Relaxed surfaces of CaHf2N3 (P-3m1)

Miller indices refer to the conventional cell with roughly a = 3.2 Å, c = 8.3 Å. A slab's termination, or an adsorbate's site, needn't be the most stable one. Unless it was free, the lattice is the bulk crystal's, which may come from another functional.

A (01-12) slab (5 Ca, 10 Hf and 15 N atoms), relaxed in r2SCAN:
30
Lattice="3.2452 0 0 0 9.9396 0 0 0 24.5603" pbc="T T F"
Ca 0 9.909 7.544
N 1.623 1.917 7.562
Hf 0 3.303 7.748
N 1.623 4.982 7.696
Hf 0 6.566 7.84
N 1.623 8.023 7.755
N 0 3.418 9.818
N 0 6.545 9.939
Ca 1.623 1.539 9.982
Hf 1.623 4.929 10.008
Hf 1.623 8.213 10.01
N 0 9.675 10.045
N 1.623 5.014 12.17
Hf 0 6.534 12.246
Ca 0 3.179 12.28
N 1.623 8.148 12.28
Hf 0 9.762 12.314
N 1.623 1.343 12.39
N 0 6.622 14.515
Hf 1.623 1.428 14.552
Ca 1.623 4.819 14.578
Hf 1.623 8.084 14.55
N 0 9.752 14.621
N 0 2.939 14.743
Hf 0 9.731 16.721
Hf 0 3.054 16.812
N 1.623 8.274 16.806
N 1.623 1.375 16.864
N 1.623 4.44 16.998
Ca 0 6.387 17.016

A (01-12) slab with Ca2 beyond the crystal's formula (12 Ca, 20 Hf and 30 N atoms), relaxed in r2SCAN:
62
Lattice="3.2452 0 0 0 19.8791 0 0 0 26.8782" pbc="T T F"
Ca 0 9.563 7.34
Ca 0 0.051 7.472
N 1.623 1.847 7.594
N 1.623 4.873 7.704
N 1.623 7.892 7.691
Hf 0 3.26 7.786
Hf 0 6.419 7.825
Ca 1.623 11.631 9.764
N 0 3.36 9.859
N 0 6.494 9.924
Hf 1.623 8.19 9.923
N 0 9.667 9.92
N 0 13.528 9.915
Ca 1.623 1.469 10.018
Hf 1.623 4.873 10.019
Hf 1.623 14.881 10.102
N 0 16.537 10.119
Hf 1.623 18.075 10.096
N 0 19.555 10.14
N 1.623 5.008 12.16
Hf 0 6.533 12.21
N 1.623 8.159 12.205
Hf 0 9.781 12.163
N 1.623 14.977 12.187
Ca 0 3.136 12.319
N 1.623 11.275 12.287
Ca 0 13.099 12.266
N 1.623 18.084 12.338
Hf 0 16.491 12.387
Hf 0 19.691 12.38
N 1.623 1.303 12.466
N 0 6.643 14.412
Hf 1.623 8.134 14.498
N 0 9.741 14.54
Hf 1.623 11.335 14.492
Ca 1.623 4.81 14.559
Ca 1.623 14.726 14.612
N 0 16.55 14.591
Hf 1.623 1.414 14.669
N 0 2.938 14.718
N 0 12.848 14.691
Hf 1.623 18.044 14.715
N 0 19.666 14.674
N 1.623 8.27 16.738
Hf 0 9.75 16.782
N 1.623 11.288 16.76
Hf 0 12.945 16.776
Hf 0 3.074 16.859
Ca 0 6.477 16.86
N 1.623 1.452 16.954
N 1.623 4.586 17.02
N 1.623 14.298 16.963
N 1.623 18.158 16.958
Hf 0 19.636 16.955
Ca 0 16.194 17.114
Hf 1.623 1.527 19.053
Hf 1.623 4.686 19.092
N 0 0.055 19.187
N 0 3.073 19.174
N 0 6.1 19.284
Ca 1.623 7.895 19.406
Ca 1.623 18.263 19.538

A (01-12) slab with CaHf2N beyond the crystal's formula (10 Ca, 20 Hf and 28 N atoms), relaxed in r2SCAN:
58
Lattice="3.2452 0 0 0 19.8791 0 0 0 24.5603" pbc="T T F"
Ca 0 9.699 7.479
Ca 0 19.842 7.543
N 1.623 1.885 7.571
Hf 0 3.27 7.745
N 1.623 4.927 7.672
N 1.623 7.977 7.704
N 1.623 14.956 7.678
Hf 0 6.488 7.826
Hf 0 13.492 7.761
N 1.623 18.027 7.81
Hf 0 16.538 7.894
N 0 3.393 9.818
N 0 13.371 9.813
N 0 6.515 9.933
Ca 1.623 11.472 9.946
Ca 1.623 1.538 9.993
Hf 1.623 4.906 9.987
Hf 1.623 8.173 9.964
N 0 9.646 10.001
Hf 1.623 14.89 10.022
N 0 16.521 10.018
Hf 1.623 18.174 10.027
N 0 19.612 10.095
N 1.623 5.006 12.159
Hf 0 6.516 12.208
N 1.623 8.135 12.248
N 1.623 14.966 12.227
Ca 0 3.179 12.28
Hf 0 9.767 12.276
N 1.623 11.271 12.333
Ca 0 13.118 12.28
Hf 0 16.469 12.284
N 1.623 18.101 12.313
N 1.623 1.351 12.401
Hf 0 19.72 12.352
N 0 6.625 14.465
Hf 1.623 8.062 14.533
N 0 9.715 14.542
Hf 1.623 11.346 14.539
Hf 1.623 1.451 14.573
Ca 1.623 4.819 14.567
Ca 1.623 14.764 14.614
N 0 16.59 14.559
Hf 1.623 18.064 14.597
N 0 19.721 14.627
N 0 2.964 14.742
N 0 12.865 14.748
Hf 0 9.698 16.666
Hf 0 19.748 16.734
Hf 0 3.087 16.816
N 1.623 8.209 16.75
Hf 0 12.744 16.799
N 1.623 1.43 16.888
N 1.623 11.28 16.883
N 1.623 18.259 16.856
N 1.623 4.472 16.99
Ca 0 6.394 17.017
Ca 0 16.537 17.082

A (01-12) slab with Hf2N4 beyond the crystal's formula (8 Ca, 18 Hf and 28 N atoms), relaxed in r2SCAN:
54
Lattice="3.2452 0 0 0 19.8791 0 0 0 24.5603" pbc="T T F"
Ca 0 0.034 7.489
N 1.623 1.933 7.556
Hf 0 3.321 7.75
N 1.623 4.943 7.723
Hf 0 6.602 7.841
N 1.623 15.263 7.828
Hf 0 16.524 7.811
N 1.623 18.141 7.823
N 1.623 7.868 7.899
N 0 3.421 9.832
Ca 1.623 11.475 9.775
Hf 1.623 14.665 9.801
Hf 1.623 8.275 9.922
N 0 13.322 9.911
N 0 16.55 9.943
Hf 1.623 18.224 9.929
Ca 1.623 1.579 9.978
Hf 1.623 4.912 10.009
N 0 6.565 9.977
N 0 19.636 10.085
N 0 9.686 10.175
N 1.623 15.01 12.127
N 1.623 5.037 12.171
Hf 0 16.401 12.225
Ca 0 3.179 12.28
Hf 0 6.521 12.256
N 1.623 8.145 12.308
Hf 0 9.835 12.335
Ca 0 13.118 12.28
N 1.623 18.091 12.253
Hf 0 19.715 12.304
N 1.623 1.32 12.389
N 1.623 11.227 12.433
N 0 16.55 14.386
N 0 6.6 14.475
Hf 1.623 1.445 14.551
Ca 1.623 4.778 14.582
Hf 1.623 8.012 14.632
N 0 9.686 14.617
N 0 12.914 14.65
Hf 1.623 17.961 14.638
N 0 19.672 14.583
N 0 2.936 14.728
Hf 1.623 11.572 14.76
Ca 1.623 14.761 14.786
N 1.623 8.096 16.738
Hf 0 9.712 16.749
N 1.623 10.973 16.732
N 1.623 18.368 16.662
Hf 0 19.635 16.719
N 1.623 1.414 16.837
Hf 0 3.036 16.811
N 1.623 4.424 17.004
Ca 0 6.323 17.071
